Ag2HgBr4 (I-4)

This crystal was built from Li2HgBr4 (I-42m; itself a constructed crystal) by rearranging the Li and Hg atoms into a pattern of space group I-4, then replacing Li by Ag.

Method
Our DFT code relaxed the cell in HSE06, with our DFT code's soft PAW datasets, plane waves to 420 eV, Gaussian smearing of 0.02 eV. A copy was also relaxed with r2SCAN (our DFT code) and r2SCAN+SOC (our DFT code).

Computing times, on virtual CPUs of a shared AMD EPYC server
Method | k-points | One run
HSE06 (our DFT code) | 7×7×7 | 93 s on 8 CPUs
r2SCAN (our DFT code) | 7×7×7 | 1.8 min on 1 CPU
r2SCAN+SOC (our DFT code) | 7×7×7 | 1.9 min on 2 CPUs
SCAN+rVV10 (VASP) | 7×7×7 | not given
PBEsol0 (our DFT code) | 3×3×3 | 63 s on 1 CPU
One run is the wall time to compute the 7-atom cell from scratch, at fixed geometry with those k-points, plus any analysis of its bands, orbitals and charges, which differs between methods. Semilocal runs correct the energies, forces and stresses of PBEsol0 (our DFT code) for a coarse k-mesh, and a single run's time leaves them out.

The formation energy's elemental references include the Br2 molecule.

Structure
The crystal is tetragonal (I-4). Its primitive cell in extended XYZ format, in Å:
7
Lattice="-3.0761 -3.0761 6.247 3.0761 3.0761 6.247 -3.0761 3.0761 -6.247" pbc="T T T"
Ag -3.076 0 3.123
Ag 0 0 0
Hg 0 3.076 3.123
Br -1.619 1.556 -1.543
Br -1.52 -1.457 7.79
Br -1.457 1.52 4.704
Br -1.556 4.533 1.543

Properties
Band gap (eV): HSE06 gives 2.51, r2SCAN gives 1.55, r2SCAN+SOC gives 1.51
Formation energy (eV/atom): HSE06 gives −0.586, r2SCAN gives −0.578, r2SCAN+SOC gives −0.579
Volume per atom (Å³): HSE06 gives 33.78, r2SCAN gives 31.76, r2SCAN+SOC gives 31.65
Bulk modulus (GPa): HSE06 gives 9, r2SCAN gives 14
Harmonic-mean electron mass (m_e): r2SCAN gives 0.301, r2SCAN+SOC gives 0.297

In HSE06 the gap is direct. LDA in the program GPAW disagrees on the volume per atom, giving 28.00 Å³. Local-orbital PBEsol in the program CP2K disagrees on the band gap, giving 0.86 eV.

Stability
At 0 K, PBEsol in our DFT code finds a vibration that is very soft or unstable, though local-orbital PBEsol in the program CP2K finds no imaginary vibration at the zone centre.